Relaxed point defects in Ca3Al3TaSi2O14 (P321)

Each is one defect in a periodic cell, named by the atoms that it adds and removes. Nearby atoms may have rearranged, and its site needn't be the most stable one. Unless it was free, the lattice is the bulk crystal's, which may come from another functional.

One interstitial H atom (Al9Ca9HO42Si6Ta3, charge +1), loosely relaxed in r2SCAN:
70
Lattice="4.0103 -6.946 4.9086 -8.0206 0 4.9086 -4.0103 -6.946 -4.9086" pbc="T T T"
Al -2.977 -8.729 -2.445
Al -6.144 -6.935 -2.428
Al -2.995 -5.189 -2.436
O -3.36 -10.212 -1.561
O -1.485 -4.869 -1.559
O -7.199 -5.833 -1.517
O -5.321 -7.855 -1.173
O -2.578 -7.548 -1.21
O -4.196 -5.32 -1.152
Ca -1.741 -10.98 0.012
Ca -5.749 -9.854 0.01
Ca -8.697 -7.044 -0.005
Ta -4.012 -6.935 -0.001
Ca -0.621 -6.906 -0.036
Ca -5.903 -4.147 0.029
Ta -0.065 -0.046 0.03
Ca -1.456 -3.169 0.086
O -4.052 -11.581 1.101
O 0.018 -4.653 1.093
O -8.032 -4.644 1.074
O -1.315 -12.967 1.215
O -4.153 -8.523 1.168
O -10.647 -6.308 1.157
O -2.549 -6.295 1.183
O -5.287 -6.026 1.205
O -0.193 -1.612 1.211
O 0.852 -7.962 1.523
O -7.421 -10.642 1.58
O 0.718 -10.597 1.619
O -9.522 -9.112 1.565
O -7.159 -8.065 1.585
O -3.256 -3.627 1.597
O -5.548 -2.346 1.581
O -3.294 -0.999 1.604
O -1.498 -9.227 1.693
Si 0.049 -9.221 2.158
Si -4.033 -2.325 2.225
Si -8.039 -9.28 2.258
Al 1.996 -6.905 2.447
Al -7.009 -1.852 2.447
Al -7.059 -12.135 2.46
Al -3.017 -8.741 2.496
Al -6.061 -6.986 2.454
Al -2.953 -5.148 2.456
Si -4.083 -11.583 2.701
Si -8.023 -4.683 2.671
Si 0.021 -4.631 2.695
O -7.138 -5.892 3.33
O -5.58 -11.741 3.356
O -3.482 -10.211 3.376
O 0.885 -5.851 3.352
O -1.47 -4.777 3.369
O -7.446 -3.311 3.369
O -8.31 -12.427 3.67
O -5.251 -7.915 3.706
O -4.149 -5.379 3.722
O -6.668 -0.712 3.74
O 0.198 -9.063 3.805
O 2.531 -7.943 3.813
O -2.536 -7.614 3.762
O -4.053 -2.319 3.835
O -8.061 -9.298 3.859
H 1.08 -8.561 3.949
Ca -5.672 -9.908 4.899
Ta -4.009 -6.952 4.906
Ca -0.654 -6.746 4.944
Ca -5.646 -3.986 4.884
O -2.577 -6.335 6.124
O -5.284 -5.982 6.059
O -4.242 -8.499 6.15

One interstitial H atom (Al9Ca9HO42Si6Ta3, charge -1), loosely relaxed in r2SCAN:
70
Lattice="4.0103 -6.946 4.9086 -8.0206 0 4.9086 -4.0103 -6.946 -4.9086" pbc="T T T"
Al -6.05 -6.965 -2.48
Al -2.937 -8.759 -2.45
Al -2.975 -5.087 -2.448
O -3.349 -10.241 -1.566
O -7.147 -5.876 -1.607
O -1.503 -4.624 -1.588
O -5.285 -7.929 -1.225
O -2.557 -7.575 -1.214
O -4.175 -5.35 -1.208
Ca -1.607 -10.924 -0.013
Ca -5.707 -9.924 -0.011
Ta -4.052 -6.951 -0.038
Ta -11.958 -6.95 0.025
Ca -0.621 -6.913 -0.039
Ca -5.707 -3.977 -0.032
Ca -1.668 -2.884 -0.005
Ca -8.554 -6.806 0.119
O -5.451 -6.052 0.962
O -8.043 -4.57 1.05
O 0.027 -4.61 1.043
O -4.135 -11.648 1.062
O -1.274 -12.95 1.177
O -4.192 -8.52 1.17
O -2.601 -6.341 1.168
O -10.554 -6.234 1.217
O -0.161 -1.563 1.229
O -3.352 -3.716 1.487
O 0.613 -10.567 1.561
O -9.461 -9.186 1.604
O -1.503 -9.089 1.575
O 0.854 -7.968 1.564
O -5.473 -2.238 1.585
O -3.141 -1.118 1.579
O -7.235 -10.563 1.696
O -7.163 -7.927 1.711
Si -0.003 -9.198 2.229
Si -3.976 -2.385 2.217
Si -7.964 -9.22 2.305
Al -2.997 -8.689 2.447
Al 1.98 -6.911 2.444
Al -3.029 -5.193 2.435
Al -6.947 -12.148 2.451
Al -5.948 -6.763 2.533
Si 0.003 -4.631 2.643
Si -4.021 -11.6 2.659
Si -8.019 -4.504 2.653
O -3.353 -10.228 3.268
O 0.838 -5.871 3.325
O -7.206 -5.758 3.331
O -4.537 -5.6 3.297
O -1.517 -4.733 3.252
O -7.365 -3.144 3.269
O -5.479 -11.746 3.39
O -8.137 -12.329 3.739
O 2.785 -7.835 3.709
O -2.551 -7.556 3.736
O 0.011 -9.204 3.829
O -5.31 -7.9 3.758
O -3.912 -2.516 3.813
O -8.064 -9.26 3.907
O -6.462 -0.765 3.957
Ca -5.705 -3.954 4.807
Ca -5.697 -9.861 4.902
Ta -4.012 -6.908 4.916
H -3.093 -5.339 4.926
Ca -0.635 -6.947 4.953
O -4.221 -8.52 6.068
O -5.258 -5.927 6.099
O -2.578 -6.738 6.516
Al -2.915 -8.502 7.305

One interstitial H atom (Al18Ca18HO84Si12Ta6, atomic moments summing to 0.6 μB), relaxed in r2SCAN:
139
Lattice="4.0103 -6.946 9.8171 -8.0206 0 9.8171 -4.0103 -6.946 -9.8171" pbc="T T T"
O -5.293 -7.878 -6.096
O -2.556 -7.59 -6.094
O -4.149 -5.366 -6.08
Ta -4.007 -6.953 -4.905
O -4.184 -8.528 -3.721
O -2.557 -6.311 -3.718
O -5.291 -6.006 -3.726
O -1.498 -9.141 -3.333
O -7.172 -8.02 -3.336
O -3.367 -3.667 -3.335
Al -2.979 -8.73 -2.452
Al -6.075 -6.942 -2.457
Al -2.982 -5.157 -2.456
O -3.367 -10.219 -1.573
O -7.172 -5.863 -1.576
O -1.501 -4.747 -1.574
O -5.292 -7.881 -1.191
O -2.561 -7.58 -1.186
O -4.191 -5.362 -1.193
Ca -1.706 -10.945 -0.001
Ca -5.714 -9.881 -0.003
Ca -8.634 -6.942 -0.002
Ta -4.016 -6.937 -0.004
Ca -0.619 -6.948 0.006
Ca -5.714 -3.998 -0.003
Ca -1.704 -2.944 -0.001
O -4.011 -11.561 1.073
O -8.021 -4.624 1.067
O -0.003 -4.63 1.067
O -1.299 -12.983 1.17
O -4.193 -8.513 1.185
O -10.585 -6.301 1.186
O -2.566 -6.296 1.183
O -5.295 -5.998 1.183
O -0.17 -1.584 1.18
O -1.497 -9.079 1.556
O -7.172 -8.019 1.574
O -3.372 -3.667 1.574
Si -8.022 -9.257 2.24
Si -0.005 -9.246 2.234
Si -4.022 -2.315 2.242
H -1.508 -11.244 2.458
Al -2.988 -8.717 2.453
Al -6.074 -6.939 2.451
Al -2.985 -5.155 2.455
Si -4.021 -11.564 2.674
Si -8.016 -4.623 2.667
Si -0.003 -4.628 2.667
O -3.17 -12.807 3.341
O -5.518 -11.701 3.336
O -7.167 -5.86 3.334
O 0.848 -5.865 3.334
O -9.51 -4.743 3.336
O -1.5 -4.746 3.333
O -7.374 -3.268 3.335
O 0.642 -3.273 3.334
O -3.421 -10.188 3.352
O -5.295 -7.872 3.723
O -2.563 -7.57 3.72
O -4.19 -5.359 3.723
O -8.021 -9.257 3.839
O -0.007 -9.245 3.834
O -4.017 -2.312 3.842
Ca -1.708 -10.946 4.911
Ca -5.707 -9.882 4.899
Ca -8.631 -6.943 4.906
Ta -4.016 -6.937 4.91
Ca -0.617 -6.941 4.907
Ca -5.714 -3.998 4.91
Ca -1.704 -2.941 4.907
O -4.012 -11.573 5.975
O -8.024 -4.628 5.976
O -0.004 -4.628 5.977
O -4.188 -8.516 6.095
O -2.56 -6.302 6.096
O -5.293 -5.998 6.098
O -7.375 -10.614 6.48
O -1.501 -9.14 6.482
O -7.17 -8.021 6.48
O 0.847 -8.02 6.481
O -3.365 -3.666 6.483
O -5.509 -2.193 6.481
Si -8.02 -9.258 7.147
Si -0.004 -9.258 7.148
Si -4.012 -2.311 7.148
Al -6.993 -12.102 7.363
Al -2.983 -8.726 7.361
Al -6.076 -6.941 7.362
Al 1.945 -6.944 7.362
Al -2.982 -5.155 7.363
Al -6.993 -1.786 7.359
Si -4.014 -11.572 7.575
Si -8.024 -4.63 7.577
Si -0.003 -4.628 7.577
O -5.51 -11.693 8.244
O -3.37 -10.216 8.241
O -7.174 -5.866 8.245
O 0.849 -5.865 8.244
O -1.499 -4.747 8.246
O -7.378 -3.274 8.241
O -8.198 -12.315 8.631
O -5.291 -7.879 8.628
O 2.732 -7.889 8.622
O -2.56 -7.579 8.628
O -4.187 -5.362 8.63
O -6.566 -0.64 8.627
O -8.021 -9.26 8.747
O -0.004 -9.257 8.748
O -4.012 -2.31 8.748
Ca -5.71 -9.879 9.812
Ta -4.013 -6.939 9.815
Ca -0.618 -6.945 9.814
Ca -5.713 -3.998 9.815
Ta -8.019 -0.006 9.81
O -4.187 -8.517 11.003
O -2.559 -6.304 11.001
O -5.288 -5.998 11.005
O -7.367 -10.602 11.389
O -1.505 -9.142 11.39
O -7.159 -8.018 11.385
O 0.837 -8.023 11.392
O -3.366 -3.666 11.39
O -5.508 -2.193 11.389
Al -6.975 -12.095 12.27
Al -2.984 -8.724 12.271
Al 1.93 -6.951 12.274
Al -6.071 -6.94 12.271
Al -2.987 -5.159 12.269
Al -6.99 -1.786 12.269
O -5.291 -7.882 13.538
O -2.561 -7.577 13.538
O -4.192 -5.365 13.537
Ca -5.715 -9.883 14.724
Ta -4.014 -6.941 14.726
Ca -0.622 -6.942 14.729
Ca -5.713 -3.999 14.725
O -4.187 -8.522 15.909
O -2.562 -6.305 15.914
O -5.294 -6.002 15.912
